Relaxed structures: P63/mmc InGaO3(11-20) on I4mm Pb2ZrTiO6(110) [perovskite (100)]

1 cell of InGaO3(11-20) on 2 of Pb2ZrTiO6(110), with [1-100] along [1-11]; the film is strained by +0.8% and −4.5% in the plane and +2.2% along its normal. The learned potential PET-MAD placed the film on the substrate, for up to three pairs of terminations. DFT then relaxed up to 6 Å on each side of the interface, with the rest of the substrate held and the rest of the film rigid, and the same atoms of each slab alone.

The interface (22 Ga, 22 In, 126 O, 20 Pb, 10 Ti and 10 Zr atoms), relaxed in r2SCAN+rVV10:
210
Lattice="5.7721 0 0 -0.3536 11.5387 0 0 0 50.4" pbc="T T F"
Pb 1.295 1.424 6.71
O 4.802 1.561 6.681
Pb 1.118 7.194 6.71
O 4.625 7.33 6.681
O 1.714 3.699 6.811
Pb 4.099 3.858 6.781
O 1.538 9.468 6.811
Pb 3.922 9.628 6.781
Ti 1.473 4.09 8.633
O -0.028 5.157 8.572
O 2.815 5.531 8.6
Ti 1.296 9.859 8.633
O -0.205 10.926 8.572
O 2.638 11.301 8.6
Zr 4.496 1.129 8.676
O 3.434 2.858 8.731
Zr 4.319 6.898 8.676
O 3.257 8.627 8.731
O 0.628 2.261 8.776
O 0.451 8.031 8.776
O 1.745 3.916 10.644
O 1.569 9.685 10.644
Pb 4.185 4.093 10.736
Pb 4.008 9.862 10.736
O 4.719 1.111 10.765
Pb 1.432 1.33 10.79
O 4.542 6.881 10.765
Pb 1.255 7.1 10.79
Ti 4.495 1.239 12.722
O 0.276 2.449 12.722
O 3.178 2.515 12.722
Zr 1.508 4.136 12.722
O 3.156 5.418 12.722
O 0.105 5.496 12.722
Ti 4.318 7.008 12.722
O 0.1 8.218 12.722
O 3.002 8.285 12.722
Zr 1.331 9.905 12.722
O 2.979 11.188 12.722
O -0.072 11.265 12.722
O 4.691 1.049 14.673
Pb 1.448 1.395 14.732
Pb 4.246 4.279 14.732
O 4.514 6.818 14.673
Pb 1.271 7.164 14.732
Pb 4.069 10.049 14.732
O 1.716 3.934 14.79
O 1.539 9.703 14.79
Zr 4.482 1.251 16.741
O 0.358 2.534 16.741
O 3.08 2.611 16.741
Ti 1.52 4.124 16.741
O 3.074 5.334 16.741
O 0.204 5.4 16.741
Zr 4.305 7.021 16.741
O 0.182 8.303 16.741
O 2.903 8.38 16.741
Ti 1.343 9.893 16.741
O 2.897 11.103 16.741
O 0.027 11.169 16.741
Pb 1.448 1.395 18.75
O 1.716 3.934 18.691
Pb 4.246 4.279 18.75
Pb 1.271 7.164 18.75
O 1.539 9.703 18.691
Pb 4.069 10.049 18.75
O 4.691 1.049 18.809
O 4.514 6.818 18.809
O 0.203 2.49 20.685
Zr 1.464 4.136 20.733
O 3.132 5.397 20.704
O 0.073 5.507 20.744
O 2.992 8.234 20.667
Zr 1.41 9.896 20.739
O 2.977 11.23 20.653
Ti 4.459 1.263 20.777
O 3.139 2.526 20.759
Ti 4.307 6.991 20.767
O -0.037 11.238 20.847
O 0.067 8.24 20.86
Pb 1.474 1.295 22.734
Pb 4.235 4.25 22.66
O 4.583 1.124 22.783
O 4.326 6.674 22.804
Pb 1.314 7.18 22.763
O 1.885 9.647 22.762
Pb 4.42 10.048 22.786
O 1.58 4.079 22.855
O -0.007 8.47 24.272
O 0.348 11.19 24.374
Ti 1.619 9.903 24.611
O 2.554 1.934 24.708
Ti 1.383 4.171 24.71
O 0.112 2.774 24.81
O 3.283 4.732 24.789
Zr 4.468 1.234 24.889
Zr 4.394 7.018 24.873
O 2.592 8.02 24.914
O 3.254 10.812 24.915
O 0.439 5.756 25.062
O 5.559 0.401 26.624
In 1.645 1.659 26.62
In 1.492 7.299 26.598
O 3.885 2.41 26.696
Ga 3.554 4.279 26.686
O 3.463 6.184 26.734
O 5.103 8.168 26.652
O 1.332 9.823 26.666
O 1.667 3.959 26.763
Ga 5.244 10.054 26.761
O 2.576 0.417 28.177
O 0.625 6.18 28.223
Ga 2.341 10.049 28.302
In 4.552 1.307 28.369
O 0.648 2.345 28.429
Ga 0.618 4.26 28.353
O 4.482 4.361 28.409
In 4.383 7.098 28.38
O 2.448 8.159 28.384
O 4.276 10.144 28.391
In 1.664 1.329 30.024
O 3.549 2.354 30.017
O 1.555 4.33 30.04
Ga 3.49 4.259 30.048
In 1.5 7.115 30.016
O 5.343 8.143 30.018
O 1.425 10.124 30.022
O 5.514 0.391 30.079
O 3.442 6.171 30.078
Ga 5.262 10.036 30.061
O 2.639 0.413 31.727
In 4.551 1.391 31.727
O 0.691 2.37 31.726
Ga 0.605 4.276 31.727
O 4.441 4.276 31.727
O 0.55 6.183 31.728
In 4.372 7.16 31.727
O 2.423 8.137 31.727
Ga 2.368 10.045 31.728
O 4.305 10.045 31.728
O 5.525 0.413 33.424
In 1.665 1.391 33.424
O 3.577 2.37 33.423
O 1.555 4.276 33.424
Ga 3.491 4.276 33.424
O 3.436 6.183 33.425
In 1.486 7.16 33.424
O 5.309 8.137 33.423
O 1.419 10.045 33.425
Ga 5.254 10.045 33.425
O 2.639 0.413 35.121
In 4.551 1.391 35.121
O 0.691 2.37 35.12
Ga 0.605 4.276 35.121
O 4.441 4.276 35.121
O 0.55 6.183 35.121
In 4.372 7.16 35.121
O 2.423 8.137 35.12
Ga 2.368 10.045 35.122
O 4.305 10.045 35.122
O 5.525 0.413 36.818
In 1.665 1.391 36.817
O 3.577 2.37 36.817
O 1.555 4.276 36.818
Ga 3.491 4.276 36.818
O 3.436 6.183 36.818
In 1.486 7.16 36.818
O 5.309 8.137 36.817
O 1.419 10.045 36.818
Ga 5.254 10.045 36.818
O 2.639 0.413 38.514
In 4.551 1.391 38.514
O 0.691 2.37 38.513
Ga 0.605 4.276 38.514
O 4.441 4.276 38.514
O 0.55 6.183 38.515
In 4.372 7.16 38.514
O 2.423 8.137 38.514
Ga 2.368 10.045 38.515
O 4.305 10.045 38.515
In 1.677 1.442 40.192
O 3.59 2.391 40.164
O 1.513 4.205 40.22
Ga 3.453 4.288 40.172
In 1.471 7.215 40.189
O 5.295 8.16 40.165
O 1.469 9.988 40.226
Ga 5.298 10.06 40.17
O 5.56 0.415 40.264
O 3.404 6.184 40.258
O 2.809 0.421 41.739
O 0.38 6.17 41.715
O 4.349 4.106 41.897
Ga 0.489 4.265 41.877
O 4.396 9.876 41.889
Ga 2.482 10.042 41.896
In 4.558 1.52 42.035
O 0.718 2.352 41.997
In 4.361 7.276 42.003
O 2.391 8.118 41.982
Ga 3.156 4.257 43.391
Ga -0.198 10.005 43.389
In 1.71 1.062 43.486
O 1.316 4.59 43.536
In 1.452 6.823 43.464
O 1.624 10.371 43.546
O 5.533 0.289 43.689
O 3.287 2.421 43.717
O 3.446 6.097 43.66
O -0.184 8.155 43.662

The strained slab of P63/mmc InGaO3(11-20) alone (22 Ga, 22 In and 66 O atoms), relaxed in r2SCAN+rVV10:
110
Lattice="5.7721 0 0 -0.3536 11.5387 0 0 0 30.24" pbc="T T F"
O 3.292 2.436 6.524
O 5.538 0.303 6.565
O 3.449 6.109 6.591
O -0.183 8.171 6.577
O 1.327 4.601 6.706
O 1.621 10.382 6.697
In 1.716 1.078 6.763
Ga 3.161 4.271 6.848
In 1.454 6.839 6.782
Ga -0.197 10.02 6.849
In 4.564 1.534 8.211
O 0.729 2.367 8.242
In 4.363 7.294 8.241
O 4.358 4.118 8.339
O 2.388 8.134 8.254
O 4.396 9.888 8.348
Ga 2.483 10.055 8.342
Ga 0.495 4.279 8.361
O 2.809 0.432 8.502
O 0.386 6.183 8.524
O 5.561 0.424 9.973
In 1.681 1.456 10.049
O 1.519 4.219 10.019
O 3.41 6.193 9.981
O 1.472 9.998 10.015
O 3.598 2.407 10.074
Ga 3.46 4.301 10.065
In 1.476 7.229 10.052
O 5.298 8.178 10.075
Ga 5.3 10.074 10.068
O 2.643 0.427 11.726
In 4.556 1.405 11.726
O 0.696 2.384 11.725
Ga 0.61 4.29 11.726
O 4.445 4.29 11.726
O 0.555 6.197 11.727
In 4.377 7.174 11.726
O 2.428 8.152 11.726
Ga 2.373 10.059 11.727
O 4.309 10.059 11.727
O 5.529 0.427 13.423
In 1.67 1.405 13.423
O 3.582 2.384 13.422
O 1.559 4.29 13.423
Ga 3.496 4.29 13.423
O 3.441 6.197 13.424
In 1.49 7.174 13.423
O 5.314 8.152 13.422
O 1.423 10.059 13.424
Ga 5.259 10.059 13.424
O 2.643 0.427 15.12
In 4.556 1.405 15.12
O 0.696 2.384 15.119
Ga 0.61 4.29 15.12
O 4.445 4.29 15.12
O 0.555 6.197 15.121
In 4.377 7.174 15.12
O 2.428 8.152 15.119
Ga 2.373 10.059 15.121
O 4.309 10.059 15.121
O 5.529 0.427 16.817
In 1.67 1.405 16.817
O 3.582 2.384 16.816
O 1.559 4.29 16.817
Ga 3.496 4.29 16.817
O 3.441 6.197 16.817
In 1.49 7.174 16.817
O 5.314 8.152 16.816
O 1.423 10.059 16.817
Ga 5.259 10.059 16.817
O 2.643 0.427 18.513
In 4.556 1.405 18.513
O 0.696 2.384 18.512
Ga 0.61 4.29 18.513
O 4.445 4.29 18.513
O 0.555 6.197 18.514
In 4.377 7.174 18.514
O 2.428 8.152 18.513
Ga 2.373 10.059 18.514
O 4.309 10.059 18.514
In 1.682 1.456 20.191
O 3.595 2.405 20.163
O 1.518 4.219 20.219
Ga 3.458 4.302 20.171
In 1.475 7.229 20.188
O 5.299 8.174 20.164
O 1.474 10.002 20.225
Ga 5.303 10.074 20.169
O 5.564 0.43 20.263
O 3.409 6.198 20.257
O 2.814 0.435 21.738
O 0.385 6.184 21.714
O 4.353 4.12 21.896
Ga 0.494 4.279 21.876
O 4.401 9.89 21.888
Ga 2.487 10.056 21.895
In 4.562 1.535 22.034
O 0.723 2.366 21.996
In 4.365 7.29 22.002
O 2.396 8.132 21.982
Ga 3.16 4.271 23.39
Ga -0.193 10.018 23.388
In 1.715 1.076 23.485
O 1.321 4.604 23.536
In 1.456 6.837 23.463
O 1.629 10.385 23.545
O 5.537 0.303 23.688
O 3.292 2.436 23.716
O 3.451 6.111 23.659
O -0.179 8.169 23.661

The interface (22 Ga, 22 In, 126 O, 20 Pb, 10 Ti and 10 Zr atoms), relaxed in r2SCAN+rVV10:
210
Lattice="5.7721 0 0 -0.3536 11.5387 0 0 0 50.4" pbc="T T F"
O 0.216 2.483 6.641
O 3.113 5.479 6.649
O 0.039 8.253 6.641
O 2.937 11.248 6.649
O 3.178 2.519 6.727
Zr 1.514 4.131 6.724
O 0.097 5.491 6.705
O 3.001 8.288 6.727
Zr 1.337 9.9 6.724
O -0.08 11.26 6.705
Ti 4.5 1.241 6.824
Ti 4.323 7.011 6.824
Pb 1.519 1.359 8.517
Pb 4.305 4.229 8.492
Pb 1.342 7.129 8.517
Pb 4.128 9.998 8.492
O 4.66 1.079 8.619
O 4.483 6.848 8.619
O 1.671 3.965 8.672
O 1.494 9.734 8.672
Zr 4.483 1.246 10.7
O 0.354 2.541 10.69
O 3.076 2.59 10.652
Ti 1.515 4.126 10.692
O 3.079 5.32 10.686
O 0.221 5.396 10.675
Zr 4.306 7.015 10.7
O 0.177 8.31 10.69
O 2.899 8.36 10.652
Ti 1.338 9.896 10.692
O 2.903 11.089 10.686
O 0.044 11.165 10.675
O 1.716 3.934 12.617
O 1.539 9.703 12.617
O 4.691 1.049 12.735
Pb 1.448 1.395 12.676
Pb 4.246 4.279 12.676
O 4.514 6.818 12.735
Pb 1.271 7.164 12.676
Pb 4.069 10.049 12.676
Ti 4.495 1.239 14.685
O 0.276 2.449 14.685
O 3.178 2.515 14.685
Zr 1.508 4.136 14.685
O 3.156 5.418 14.685
O 0.105 5.496 14.685
Ti 4.318 7.008 14.685
O 0.1 8.218 14.685
O 3.002 8.285 14.685
Zr 1.331 9.905 14.685
O 2.979 11.188 14.685
O -0.072 11.265 14.685
O 4.691 1.049 16.635
O 4.514 6.818 16.635
Pb 1.448 1.395 16.694
Pb 4.246 4.279 16.694
Pb 1.271 7.164 16.694
Pb 4.069 10.049 16.694
O 1.716 3.934 16.753
O 1.539 9.703 16.753
Zr 4.482 1.251 18.703
O 0.358 2.534 18.703
O 3.08 2.611 18.703
Ti 1.52 4.124 18.703
O 3.074 5.334 18.703
O 0.204 5.4 18.703
Zr 4.305 7.021 18.703
O 0.182 8.303 18.703
O 2.903 8.38 18.703
Ti 1.343 9.893 18.703
O 2.897 11.103 18.703
O 0.027 11.169 18.703
Pb 1.452 1.423 20.716
O 1.683 3.92 20.661
Pb 4.198 4.278 20.694
Pb 1.336 7.209 20.669
O 1.527 9.672 20.652
Pb 4.16 10.073 20.661
O 4.712 1.041 20.764
O 4.505 6.825 20.763
O 3.07 5.419 22.591
O 3.05 11.165 22.624
Ti 4.502 1.262 22.715
O 0.211 2.491 22.662
O 3.147 2.489 22.725
Zr 1.44 4.164 22.75
O 0.002 5.476 22.72
Ti 4.391 7.014 22.691
O 0.06 8.252 22.73
O 3.027 8.287 22.67
O 0.006 11.215 22.682
Zr 1.471 9.87 22.753
Pb 4.463 10.019 24.384
Pb 4.176 4.252 24.476
O 4.756 0.907 24.647
Pb 1.503 1.333 24.737
O 4.182 6.657 24.682
Pb 1.715 7.136 24.77
O 1.654 4.139 24.899
O 1.611 9.858 24.878
O 0.514 2.333 26.628
O 2.509 0.396 26.707
Ga 0.725 4.242 26.667
O 0.764 6.163 26.712
O 2.686 8.102 26.684
Ga 2.351 10.009 26.685
In 4.558 1.057 26.796
O 4.561 4.533 26.844
In 4.457 6.815 26.798
O 4.258 10.343 26.823
O 3.688 2.328 28.316
O 5.287 8.101 28.302
In 1.685 1.539 28.364
O 1.633 4.058 28.362
Ga 3.563 4.232 28.425
In 1.553 7.299 28.376
O 1.444 9.848 28.377
Ga 5.281 10.016 28.403
O 5.682 0.381 28.524
O 3.373 6.128 28.529
O 2.684 0.389 30.028
O 0.6 6.157 30.024
In 4.601 1.385 30.097
O 0.738 2.378 30.132
O 4.497 4.209 30.103
Ga 0.659 4.269 30.076
In 4.414 7.161 30.093
O 2.469 8.148 30.131
Ga 2.415 10.043 30.081
O 4.354 9.98 30.093
O 5.572 0.384 31.774
In 1.713 1.363 31.774
O 3.625 2.341 31.773
O 1.602 4.248 31.774
Ga 3.539 4.248 31.774
O 3.484 6.155 31.775
In 1.534 7.132 31.774
O 5.357 8.109 31.774
O 1.466 10.017 31.775
Ga 5.302 10.017 31.775
O 2.686 0.384 33.471
In 4.599 1.363 33.471
O 0.739 2.341 33.47
Ga 0.653 4.248 33.471
O 4.488 4.248 33.471
O 0.598 6.155 33.472
In 4.42 7.132 33.471
O 2.471 8.109 33.47
Ga 2.416 10.017 33.472
O 4.352 10.017 33.472
O 5.572 0.384 35.168
In 1.713 1.363 35.168
O 3.625 2.341 35.167
O 1.602 4.248 35.168
Ga 3.539 4.248 35.168
O 3.484 6.155 35.168
In 1.534 7.132 35.168
O 5.357 8.109 35.167
O 1.466 10.017 35.169
Ga 5.302 10.017 35.169
O 2.686 0.384 36.864
In 4.599 1.363 36.864
O 0.739 2.341 36.864
Ga 0.653 4.248 36.864
O 4.488 4.248 36.864
O 0.598 6.155 36.865
In 4.42 7.132 36.865
O 2.471 8.109 36.864
Ga 2.416 10.017 36.865
O 4.352 10.017 36.865
O 5.572 0.384 38.561
In 1.713 1.363 38.561
O 3.625 2.341 38.56
O 1.602 4.248 38.561
Ga 3.539 4.248 38.561
O 3.484 6.155 38.562
In 1.534 7.132 38.561
O 5.357 8.109 38.561
O 1.466 10.017 38.562
Ga 5.302 10.017 38.562
In 4.611 1.413 40.239
O 0.752 2.363 40.211
Ga 0.615 4.259 40.219
In 4.404 7.187 40.236
O 2.457 8.132 40.212
Ga 2.46 10.032 40.217
O 2.721 0.387 40.311
O 4.447 4.177 40.267
O 0.566 6.156 40.304
O 4.403 9.96 40.273
O 5.743 0.393 41.786
O 3.314 6.142 41.762
O 1.51 4.077 41.944
Ga 3.423 4.236 41.924
O 1.558 9.848 41.936
Ga 5.416 10.014 41.943
O 3.652 2.324 42.044
In 1.522 7.248 42.05
O 5.325 8.089 42.029
In 1.719 1.492 42.081
Ga 0.318 4.229 43.438
Ga 2.736 9.976 43.435
In 4.644 1.033 43.533
In 4.386 6.795 43.511
O 4.25 4.561 43.583
O 4.558 10.343 43.593
O 2.694 0.261 43.736
O 0.608 6.068 43.706
O 2.75 8.127 43.709
O 0.449 2.393 43.764
